Relaxed structures from a DFT study of the recoil ejection of H from the surface of a rearranged form of amorphous SiO2 with OH

They can include metastable forms, forms that only their symmetry keeps from distorting, and reference structures, such as a clean host or a free molecule. Many lattices were held, and may come from another functional. Learned potentials proposed many of the starting structures, and made any amorphous part.

A slab (12 H, 60 O and 29 Si atoms), relaxed in r2SCAN with the first 34 atoms held:
101
Lattice="12.0482 0 0 -0.1842 12.0409 0 0 0 25.2" pbc="T T F"
H 6.495 8.504 2
H 1.397 2.37 2.221
H 5.891 4.253 2.189
H 11.44 11.547 2.235
O 0.269 11.59 2.618
O 0.771 2.226 2.933
O 8.161 3.645 3.092
H 10.633 4.226 3.212
Si 6.606 3.958 3.436
Si 6.571 8.685 3.449
Si 0.771 0.764 3.654
O 7.192 10.182 3.743
H 2.94 4.14 3.884
Si 9.444 3.98 4.027
O 5.941 2.668 4.147
O 7.549 7.546 4.092
O 5.076 8.57 4.086
O 2.237 0.405 4.21
O 6.488 5.182 4.481
O 9.145 0.083 4.704
O 11.695 0.874 4.784
O 9.067 5.368 4.81
O 3.884 10.753 4.875
O 9.703 2.679 4.951
Si 7.654 6.183 4.968
Si 7.948 10.878 5
Si 3.326 0.06 5.346
Si 10.2 1.178 5.301
Si 4.285 9.267 5.312
O 8.806 9.659 5.647
O 2.967 8.441 5.835
O 6.863 11.426 6.101
O 5.329 9.28 6.562
O 2.308 11.819 6.685
Si 2.838 4.259 5.332
O 4.427 1.181 5.623
Si 5.25 2.552 5.595
O 2.692 5.837 5.59
O 4.24 3.75 5.96
O 1.638 3.428 6.064
O 7.47 6.446 6.534
O 6.451 2.625 6.633
Si 2.988 7.021 6.621
O 10.242 1.146 6.939
Si 9.229 9.617 7.243
O 4.473 6.906 7.281
Si 1.057 3.207 7.571
O 11.49 3.356 7.556
O 10.699 10.211 7.556
O 8.807 3.273 7.67
O 9.182 8.077 7.729
Si 7.003 11.562 7.72
O 1.879 6.963 7.781
Si 5.215 8.247 7.844
Si 7.376 2.547 7.915
Si 10.196 2.462 7.91
Si 7.938 7.067 7.936
O 1.452 1.738 8.133
O 8.122 10.458 8.106
Si 2.08 0.229 8.182
O 7.714 0.981 8.177
O 1.616 4.403 8.521
O 6.652 7.896 8.474
O 5.598 11.388 8.502
O 0.835 11.173 8.734
Si 1.429 5.95 8.959
O 8.368 5.946 8.995
O 4.304 8.837 9.035
Si 11.448 10.44 9
O 3.4 0.301 9.127
O 6.597 3.164 9.185
O 11.942 6.347 9.292
O 10.207 2.069 9.5
O 11.536 8.975 9.698
Si 4.663 11.926 9.729
H 10.552 0.22 9.755
O 10.57 11.346 10.011
O 2.315 6.232 10.295
Si 11.431 7.494 10.338
O 5.57 1.111 10.502
Si 8.878 5.816 10.528
Si 6.489 2.438 10.647
Si 4.212 9.132 10.622
O 9.49 4.337 10.756
O 9.959 7.009 10.807
O 4.46 10.721 10.797
Si 9.528 2.719 10.865
O 8.039 2.091 11.045
O 2.743 8.721 11.174
H 7.025 6.732 11.407
O 5.32 8.238 11.435
O 7.601 5.96 11.534
Si 2.034 7.299 11.504
O 0.423 7.482 11.601
O 5.816 3.429 11.723
H 6.276 4.275 11.849
O 10.465 2.359 12.127
H 10.645 1.436 12.332
H 4.995 7.885 12.274
O 2.714 6.796 12.887
H 2.558 5.898 13.195
